Relaxed structures from a DFT study of Si on Ir's site at the top of the slip by 1/6[11-2] on (111) in Ir (Fm-3m)

They can include metastable forms and reference structures, such as a clean host or a free molecule. Learned potentials proposed many of the starting structures, and made any amorphous part.

A guest at one site (Ir119Si), relaxed in r2SCAN with the slip held:
120
Lattice="8.1569 -4.7094 0 0 9.4187 0 -0.571 1.2401 22.2693" pbc="T T T"
Ir 5.439 -1.571 1.076
Ir 1.361 0.786 1.075
Ir 4.078 0.785 1.077
Ir 6.796 0.785 1.077
Ir -0.003 3.141 1.08
Ir 2.72 3.139 1.077
Ir 5.44 3.14 1.079
Ir 1.359 5.495 1.075
Ir 4.078 5.494 1.076
Ir 6.798 5.493 1.076
Ir -0.001 7.849 1.075
Ir 2.72 7.848 1.082
Ir 4.078 -0.785 3.296
Ir 6.793 -0.784 3.306
Ir 0.001 1.57 3.293
Ir 2.72 1.57 3.303
Ir 5.437 1.572 3.298
Ir 1.36 3.925 3.295
Ir 4.08 3.923 3.298
Ir 6.8 3.926 3.307
Ir -0.001 6.278 3.296
Ir 2.719 6.275 3.306
Ir 5.437 6.278 3.295
Ir 1.36 8.634 3.293
Ir 6.8 -2.362 5.519
Ir 2.721 0 5.519
Ir 5.442 0 5.514
Ir 1.36 2.357 5.519
Ir 4.079 2.354 5.526
Ir 6.794 2.351 5.529
Ir 0.003 4.712 5.522
Ir 2.72 4.713 5.514
Ir 5.434 4.708 5.53
Ir 1.355 7.07 5.519
Ir 4.082 7.066 5.521
Ir -0.006 9.415 5.508
Ir 5.446 -1.57 7.732
Ir 1.363 0.788 7.719
Ir 6.794 0.784 7.746
Ir 0.002 3.141 7.733
Ir 1.364 5.503 7.732
Ir 4.077 5.49 7.745
Ir 6.806 5.491 7.746
Ir 2.722 7.85 7.734
Ir 0.002 7.857 7.747
Ir 4.06 0.793 7.764
Ir 2.715 3.122 7.763
Ir 5.433 3.136 7.756
Ir 4.08 -0.827 9.912
Ir 6.789 -0.794 9.941
Ir 0.061 1.582 9.941
Si 2.742 1.58 9.94
Ir 1.322 3.947 9.91
Ir 6.803 3.926 9.95
Ir 0.001 6.284 9.945
Ir 2.709 6.276 9.941
Ir 5.442 6.277 9.943
Ir 1.401 8.684 9.943
Ir 5.387 1.565 9.964
Ir 4.048 3.884 9.964
Ir 3.509 0.47 12.182
Ir 2.164 2.803 12.176
Ir 4.863 -1.897 12.257
Ir 7.579 -1.896 12.264
Ir 0.777 0.449 12.264
Ir 6.231 0.451 12.265
Ir 4.875 2.813 12.283
Ir 7.58 2.815 12.266
Ir 0.789 5.159 12.257
Ir 3.506 5.172 12.265
Ir 6.227 5.158 12.266
Ir 2.146 7.512 12.263
Ir 2.151 1.243 14.438
Ir 7.588 -3.464 14.464
Ir 3.504 -1.111 14.46
Ir 6.222 -1.114 14.465
Ir 4.863 1.24 14.465
Ir 7.585 1.24 14.465
Ir 0.79 3.591 14.461
Ir 3.503 3.59 14.464
Ir 6.232 3.598 14.474
Ir 2.147 5.945 14.465
Ir 4.868 5.949 14.465
Ir 0.795 8.304 14.465
Ir 6.225 -2.683 16.683
Ir 2.147 -0.326 16.678
Ir 4.866 -0.33 16.681
Ir 7.59 -0.333 16.674
Ir 0.791 2.023 16.679
Ir 3.505 2.024 16.676
Ir 6.224 2.025 16.681
Ir 2.149 4.377 16.682
Ir 4.866 4.38 16.68
Ir 7.587 4.38 16.683
Ir 0.789 6.732 16.682
Ir 3.505 6.74 16.673
Ir 4.867 -1.9 18.904
Ir 7.586 -1.9 18.903
Ir 0.79 0.455 18.905
Ir 3.508 0.455 18.904
Ir 6.228 0.453 18.903
Ir 2.149 2.81 18.902
Ir 4.866 2.81 18.902
Ir 7.585 2.809 18.902
Ir 0.788 5.164 18.904
Ir 3.507 5.167 18.901
Ir 6.224 5.164 18.904
Ir 2.148 7.521 18.904
Ir 7.586 -3.469 21.124
Ir 3.508 -1.115 21.126
Ir 6.228 -1.115 21.124
Ir 2.148 1.241 21.124
Ir 4.866 1.241 21.127
Ir 7.586 1.24 21.125
Ir 0.79 3.595 21.123
Ir 3.507 3.593 21.124
Ir 6.225 3.594 21.125
Ir 4.866 5.949 21.125
Ir 2.148 5.95 21.123
Ir 0.789 8.304 21.125

A guest at one site (Ir119Si), relaxed in r2SCAN with the slip held:
120
Lattice="8.1569 -4.7094 0 0 9.4187 0 -0.571 1.2401 22.2693" pbc="T T T"
Ir 5.433 -1.568 1.086
Ir 1.36 0.785 1.08
Ir 4.079 0.787 1.074
Ir 6.798 0.785 1.076
Ir 0 3.14 1.074
Ir 2.72 3.139 1.074
Ir 5.443 3.142 1.088
Ir 1.359 5.49 1.086
Ir 4.078 5.494 1.075
Ir 6.797 5.495 1.074
Ir 0 7.848 1.073
Ir 2.719 7.848 1.074
Ir 4.079 -0.785 3.294
Ir 6.803 -0.786 3.299
Ir 0.002 1.569 3.297
Ir 2.716 1.568 3.299
Ir 5.434 1.565 3.299
Ir 1.36 3.925 3.294
Ir 4.073 3.923 3.3
Ir 6.797 3.924 3.294
Ir -0.002 6.284 3.299
Ir 2.721 6.284 3.298
Ir 5.441 6.275 3.298
Ir 1.36 8.637 3.297
Ir 6.8 -2.356 5.521
Ir 2.706 0.008 5.535
Ir 5.439 -0.005 5.52
Ir 1.36 2.343 5.535
Ir 4.076 2.353 5.523
Ir 6.794 2.355 5.52
Ir 0.003 4.712 5.52
Ir 2.716 4.712 5.52
Ir 5.437 4.706 5.52
Ir 1.36 7.067 5.521
Ir 4.083 7.066 5.52
Ir 0.011 9.424 5.531
Ir 5.437 -1.568 7.736
Ir 4.048 0.783 7.734
Ir 6.798 0.785 7.735
Ir 0.014 3.119 7.732
Ir 2.702 3.115 7.734
Ir 5.44 3.141 7.733
Ir 1.36 5.493 7.735
Ir 4.078 5.494 7.735
Ir 6.824 5.492 7.728
Ir 0.012 7.871 7.728
Ir 2.708 7.871 7.734
Si 1.362 0.789 7.801
Ir 4.072 -0.785 9.937
Ir 6.789 -0.787 9.933
Ir 0.014 1.553 9.914
Ir 2.722 1.572 9.926
Ir 5.439 1.575 9.936
Ir 1.356 3.919 9.935
Ir 4.084 3.923 9.937
Ir 6.802 3.927 9.933
Ir 0.003 6.276 9.935
Ir 2.713 6.274 9.934
Ir 5.437 6.284 9.934
Ir 1.353 8.652 9.911
Ir 0.792 0.458 12.245
Ir 4.866 -1.898 12.26
Ir 7.587 -1.898 12.258
Ir 3.507 0.453 12.26
Ir 6.225 0.459 12.258
Ir 2.146 2.81 12.259
Ir 4.863 2.807 12.263
Ir 7.586 2.81 12.255
Ir 0.789 5.163 12.261
Ir 3.509 5.161 12.258
Ir 6.226 5.165 12.255
Ir 2.15 7.519 12.259
Ir 7.586 -3.47 14.461
Ir 3.507 -1.116 14.469
Ir 6.229 -1.115 14.459
Ir 2.147 1.239 14.462
Ir 4.866 1.24 14.465
Ir 7.586 1.241 14.463
Ir 0.787 3.595 14.468
Ir 3.508 3.595 14.465
Ir 6.228 3.596 14.466
Ir 4.868 5.948 14.463
Ir 2.149 5.952 14.459
Ir 0.787 8.305 14.46
Ir 6.226 -2.684 16.68
Ir 2.148 -0.33 16.682
Ir 4.867 -0.33 16.682
Ir 7.587 -0.33 16.68
Ir 0.789 2.024 16.682
Ir 3.508 2.025 16.68
Ir 6.227 2.025 16.682
Ir 2.147 4.38 16.679
Ir 4.867 4.381 16.684
Ir 7.586 4.379 16.68
Ir 0.788 6.736 16.683
Ir 3.507 6.735 16.68
Ir 4.868 -1.9 18.905
Ir 7.587 -1.899 18.903
Ir 0.788 0.456 18.903
Ir 3.507 0.456 18.906
Ir 6.227 0.456 18.905
Ir 2.147 2.809 18.903
Ir 4.866 2.81 18.905
Ir 7.586 2.809 18.906
Ir 0.789 5.165 18.904
Ir 3.508 5.165 18.906
Ir 6.226 5.164 18.905
Ir 2.148 7.519 18.906
Ir 7.587 -3.469 21.124
Ir 3.508 -1.114 21.125
Ir 6.225 -1.114 21.127
Ir 2.147 1.241 21.125
Ir 4.867 1.24 21.126
Ir 7.586 1.24 21.125
Ir 0.788 3.595 21.125
Ir 3.509 3.595 21.128
Ir 6.226 3.596 21.125
Ir 2.148 5.949 21.125
Ir 4.867 5.949 21.126
Ir 0.789 8.302 21.128

A guest at one site (Ir119Si), relaxed in r2SCAN with the slip held:
120
Lattice="8.1569 -4.7094 0 0 9.4187 0 -0.571 1.2401 22.2693" pbc="T T T"
Ir 5.441 -1.574 1.08
Ir 1.36 0.787 1.077
Ir 4.08 0.784 1.072
Ir 6.803 0.784 1.081
Ir 0.002 3.139 1.077
Ir 2.717 3.138 1.078
Ir 5.435 3.135 1.079
Ir 1.36 5.496 1.072
Ir 4.073 5.493 1.08
Ir 6.795 5.493 1.073
Ir -0.002 7.854 1.08
Ir 2.721 7.854 1.08
Ir 4.083 -0.782 3.3
Ir 6.799 -0.786 3.299
Ir 0.011 1.575 3.309
Ir 2.707 1.576 3.309
Ir 5.438 1.565 3.3
Ir 1.36 3.914 3.31
Ir 4.077 3.922 3.3
Ir 6.793 3.927 3.299
Ir 0.003 6.282 3.301
Ir 2.715 6.281 3.299
Ir 5.437 6.275 3.3
Ir 1.36 8.635 3.3
Ir 6.827 -2.354 5.517
Ir 2.706 0.026 5.517
Ir 5.439 -0.001 5.517
Si 1.351 2.351 5.511
Ir 4.051 2.355 5.517
Ir 6.798 2.356 5.519
Ir 0.016 4.685 5.516
Ir 2.706 4.686 5.516
Ir 5.437 4.709 5.517
Ir 1.359 7.065 5.517
Ir 4.079 7.064 5.518
Ir 0.015 9.443 5.517
Ir 5.438 -1.564 7.73
Ir 1.358 0.798 7.72
Ir 4.078 0.785 7.729
Ir 6.794 0.783 7.729
Ir 0.013 3.13 7.721
Ir 2.704 3.132 7.714
Ir 5.438 3.145 7.728
Ir 1.359 5.494 7.728
Ir 4.083 5.491 7.729
Ir 6.799 5.496 7.73
Ir 0.004 7.847 7.731
Ir 2.716 7.848 7.73
Ir 4.073 -0.785 9.935
Ir 6.805 -0.78 9.941
Ir -0.006 1.567 9.941
Ir 2.72 1.572 9.938
Ir 5.437 1.575 9.933
Ir 1.36 3.923 9.937
Ir 4.068 3.92 9.938
Ir 6.8 3.925 9.935
Ir -0.003 6.274 9.936
Ir 2.723 6.275 9.933
Ir 5.44 6.281 9.936
Ir 1.368 8.639 9.941
Ir 4.868 -1.901 12.26
Ir 7.586 -1.898 12.264
Ir 6.225 0.45 12.251
Ir 0.79 0.454 12.263
Ir 3.509 0.456 12.263
Ir 2.146 2.809 12.258
Ir 4.869 2.812 12.26
Ir 7.585 2.811 12.261
Ir 0.791 5.165 12.262
Ir 3.509 5.164 12.26
Ir 6.227 5.166 12.258
Ir 2.142 7.522 12.251
Ir 7.584 -3.47 14.466
Ir 3.506 -1.116 14.462
Ir 6.226 -1.114 14.466
Ir 2.149 1.24 14.467
Ir 4.868 1.241 14.465
Ir 7.584 1.239 14.462
Ir 0.79 3.596 14.466
Ir 3.508 3.595 14.464
Ir 6.227 3.595 14.465
Ir 2.149 5.949 14.463
Ir 4.866 5.95 14.467
Ir 0.789 8.305 14.468
Ir 6.227 -2.684 16.684
Ir 2.148 -0.329 16.685
Ir 4.867 -0.33 16.684
Ir 7.587 -0.33 16.682
Ir 0.788 2.025 16.681
Ir 3.507 2.026 16.685
Ir 6.227 2.025 16.683
Ir 2.147 4.379 16.683
Ir 4.867 4.379 16.684
Ir 7.586 4.379 16.685
Ir 0.788 6.734 16.683
Ir 3.507 6.735 16.683
Ir 4.867 -1.901 18.906
Ir 7.586 -1.899 18.906
Ir 0.789 0.453 18.909
Ir 3.508 0.456 18.907
Ir 6.225 0.456 18.907
Ir 2.148 2.811 18.904
Ir 4.867 2.809 18.906
Ir 7.586 2.81 18.906
Ir 0.789 5.164 18.906
Ir 3.509 5.165 18.909
Ir 6.226 5.165 18.905
Ir 2.148 7.519 18.905
Ir 7.586 -3.47 21.123
Ir 3.507 -1.115 21.126
Ir 6.226 -1.114 21.124
Ir 2.148 1.24 21.123
Ir 4.864 1.242 21.134
Ir 7.586 1.24 21.123
Ir 0.789 3.595 21.129
Ir 3.507 3.596 21.124
Ir 6.226 3.594 21.126
Ir 2.148 5.949 21.124
Ir 4.871 5.952 21.134
Ir 0.789 8.301 21.135

A guest at one site (Ir119Si), relaxed in r2SCAN with the slip held:
120
Lattice="8.1569 -4.7094 0 0 9.4187 0 -0.571 1.2401 22.2693" pbc="T T T"
Ir 5.442 -1.568 1.079
Ir 1.371 0.791 1.091
Ir 4.067 0.792 1.09
Ir 6.797 0.78 1.079
Ir 0.002 3.138 1.08
Ir 2.72 3.128 1.091
Ir 5.436 3.138 1.08
Ir 1.363 5.497 1.079
Ir 4.074 5.496 1.079
Ir 6.797 5.49 1.08
Ir -0.004 7.851 1.079
Ir 2.719 7.851 1.08
Ir 4.063 -0.759 3.296
Ir 6.797 -0.785 3.295
Ir 0.027 1.57 3.294
Si 2.72 1.57 3.293
Ir 5.411 1.57 3.296
Ir 1.373 3.899 3.295
Ir 4.065 3.9 3.295
Ir 6.798 3.925 3.295
Ir 0 6.28 3.296
Ir 2.719 6.279 3.295
Ir 5.438 6.279 3.295
Ir 1.373 8.658 3.295
Ir 6.799 -2.35 5.513
Ir 2.72 0.01 5.503
Ir 5.435 0.001 5.513
Ir 1.371 2.349 5.502
Ir 4.067 2.348 5.502
Ir 6.797 2.359 5.513
Ir -0.005 4.708 5.513
Ir 2.719 4.707 5.512
Ir 5.441 4.708 5.513
Ir 1.363 7.064 5.513
Ir 4.075 7.061 5.512
Ir 0.002 9.42 5.513
Ir 5.434 -1.569 7.729
Ir 1.363 0.787 7.731
Ir 4.076 0.785 7.732
Ir 6.793 0.79 7.729
Ir -0.004 3.14 7.737
Ir 2.717 3.137 7.73
Ir 5.443 3.143 7.735
Ir 1.358 5.49 7.729
Ir 4.08 5.488 7.729
Ir 6.801 5.499 7.73
Ir 0.006 7.849 7.73
Ir 2.717 7.847 7.737
Ir 4.08 -0.786 9.94
Ir 6.802 -0.787 9.927
Ir 0.001 1.567 9.941
Ir 2.72 1.572 9.933
Ir 5.436 1.569 9.938
Ir 1.361 3.926 9.939
Ir 4.077 3.923 9.939
Ir 6.792 3.923 9.927
Ir 0.001 6.278 9.939
Ir 2.719 6.284 9.927
Ir 5.437 6.28 9.939
Ir 1.358 8.635 9.941
Ir 4.867 -1.9 12.262
Ir 7.585 -1.9 12.261
Ir 0.788 0.455 12.262
Ir 3.507 0.455 12.261
Ir 6.228 0.454 12.259
Ir 2.147 2.808 12.261
Ir 4.869 2.81 12.259
Ir 7.585 2.811 12.259
Ir 0.788 5.165 12.262
Ir 3.508 5.166 12.257
Ir 6.227 5.164 12.261
Ir 2.148 7.52 12.263
Ir 7.585 -3.469 14.468
Ir 3.507 -1.115 14.468
Ir 6.227 -1.114 14.467
Ir 2.148 1.241 14.465
Ir 4.866 1.241 14.467
Ir 7.585 1.24 14.468
Ir 0.79 3.595 14.465
Ir 3.506 3.594 14.464
Ir 6.227 3.595 14.467
Ir 2.148 5.949 14.466
Ir 4.868 5.95 14.468
Ir 0.789 8.303 14.468
Ir 6.227 -2.685 16.685
Ir 2.148 -0.332 16.687
Ir 4.868 -0.328 16.684
Ir 7.584 -0.329 16.686
Ir 0.789 2.025 16.684
Ir 3.507 2.025 16.683
Ir 6.226 2.025 16.685
Ir 2.148 4.379 16.684
Ir 4.869 4.38 16.687
Ir 7.586 4.38 16.683
Ir 0.789 6.734 16.685
Ir 3.507 6.734 16.683
Ir 4.867 -1.9 18.906
Ir 7.585 -1.899 18.904
Ir 0.789 0.454 18.904
Ir 3.506 0.455 18.903
Ir 6.224 0.457 18.915
Ir 2.148 2.81 18.909
Ir 4.867 2.811 18.904
Ir 7.586 2.81 18.906
Ir 0.788 5.164 18.903
Ir 3.508 5.164 18.904
Ir 6.23 5.167 18.915
Ir 2.148 7.516 18.915
Ir 7.584 -3.471 21.121
Ir 3.509 -1.109 21.129
Ir 6.23 -1.12 21.129
Ir 2.149 1.243 21.127
Ir 4.869 1.24 21.121
Ir 7.591 1.239 21.129
Ir 0.79 3.594 21.127
Ir 3.506 3.593 21.128
Ir 6.223 3.59 21.128
Ir 4.861 5.948 21.129
Ir 2.148 5.951 21.121
Ir 0.786 8.31 21.13

A guest at one site (Ir119Si), relaxed in r2SCAN with the slip held:
120
Lattice="8.1569 -4.7094 0 0 9.4187 0 -0.571 1.2401 22.2693" pbc="T T T"
Ir 5.438 -1.57 1.076
Si 1.36 0.784 1.075
Ir 4.05 0.785 1.076
Ir 6.798 0.784 1.075
Ir 0.013 3.116 1.074
Ir 2.704 3.114 1.075
Ir 5.438 3.14 1.076
Ir 1.359 5.494 1.075
Ir 4.078 5.494 1.075
Ir 6.826 5.494 1.076
Ir 0.014 7.875 1.076
Ir 2.706 7.873 1.077
Ir 4.076 -0.784 3.291
Ir 6.792 -0.787 3.291
Ir 0.012 1.562 3.28
Ir 2.709 1.564 3.282
Ir 5.438 1.575 3.291
Ir 1.359 3.922 3.29
Ir 4.082 3.922 3.291
Ir 6.799 3.926 3.291
Ir 0.004 6.277 3.291
Ir 2.716 6.276 3.291
Ir 5.438 6.285 3.29
Ir 1.359 8.646 3.28
Ir 6.795 -2.354 5.52
Ir 2.718 0.001 5.515
Ir 5.435 0.004 5.513
Ir 1.359 2.353 5.515
Ir 4.08 2.355 5.521
Ir 6.803 2.356 5.513
Ir -0.002 4.704 5.512
Ir 2.721 4.705 5.512
Ir 5.442 4.714 5.513
Ir 1.36 7.062 5.52
Ir 4.073 7.065 5.512
Ir 0.002 9.42 5.514
Ir 5.441 -1.571 7.724
Ir 1.359 0.785 7.728
Ir 4.08 0.785 7.736
Ir 6.797 0.785 7.733
Ir 0 3.14 7.734
Ir 2.719 3.14 7.736
Ir 5.434 3.137 7.724
Ir 1.36 5.498 7.724
Ir 4.078 5.494 7.732
Ir 6.797 5.493 7.734
Ir -0.001 7.849 7.734
Ir 2.719 7.849 7.735
Ir 4.078 -0.788 9.937
Ir 6.797 -0.786 9.937
Ir 0.002 1.57 9.937
Ir 2.718 1.569 9.937
Ir 5.438 1.571 9.938
Ir 1.356 3.926 9.934
Ir 4.079 3.924 9.939
Ir 6.797 3.925 9.935
Ir 0.002 6.278 9.938
Ir 2.719 6.279 9.937
Ir 5.438 6.28 9.937
Ir 1.359 8.635 9.937
Ir 4.867 -1.9 12.261
Ir 7.587 -1.9 12.26
Ir 0.787 0.456 12.26
Ir 3.507 0.457 12.264
Ir 6.227 0.456 12.262
Ir 2.15 2.809 12.262
Ir 4.866 2.81 12.263
Ir 7.586 2.81 12.262
Ir 0.788 5.164 12.261
Ir 3.506 5.164 12.262
Ir 6.226 5.165 12.261
Ir 2.149 7.52 12.263
Ir 7.586 -3.469 14.466
Ir 3.508 -1.114 14.468
Ir 6.223 -1.114 14.469
Ir 2.147 1.241 14.467
Ir 4.867 1.24 14.468
Ir 7.586 1.24 14.468
Ir 0.789 3.594 14.467
Ir 3.511 3.597 14.472
Ir 6.226 3.595 14.467
Ir 2.147 5.949 14.467
Ir 4.866 5.949 14.467
Ir 0.788 8.302 14.469
Ir 6.227 -2.684 16.681
Ir 2.147 -0.33 16.682
Ir 4.864 -0.327 16.693
Ir 7.586 -0.33 16.681
Ir 0.788 2.025 16.688
Ir 3.508 2.026 16.682
Ir 6.226 2.025 16.685
Ir 2.148 4.38 16.683
Ir 4.871 4.382 16.693
Ir 7.586 4.379 16.681
Ir 0.789 6.731 16.693
Ir 3.507 6.734 16.684
Ir 4.87 -1.904 18.91
Ir 7.587 -1.901 18.907
Ir 0.788 0.458 18.907
Ir 3.51 0.454 18.901
Ir 6.232 0.454 18.91
Ir 2.147 2.808 18.908
Ir 4.863 2.805 18.909
Ir 7.584 2.815 18.91
Ir 0.788 5.167 18.902
Ir 3.502 5.164 18.91
Ir 6.224 5.164 18.901
Ir 2.15 7.525 18.91
Ir 7.597 -3.463 21.14
Ir 3.512 -1.113 21.129
Ir 6.229 -1.116 21.129
Ir 2.136 1.248 21.14
Ir 4.867 1.236 21.129
Ir 7.589 1.243 21.129
Ir 0.789 3.583 21.14
Ir 3.506 3.593 21.129
Ir 6.222 3.597 21.128
Ir 4.866 5.945 21.129
Ir 2.144 5.951 21.129
Ir 0.789 8.307 21.13
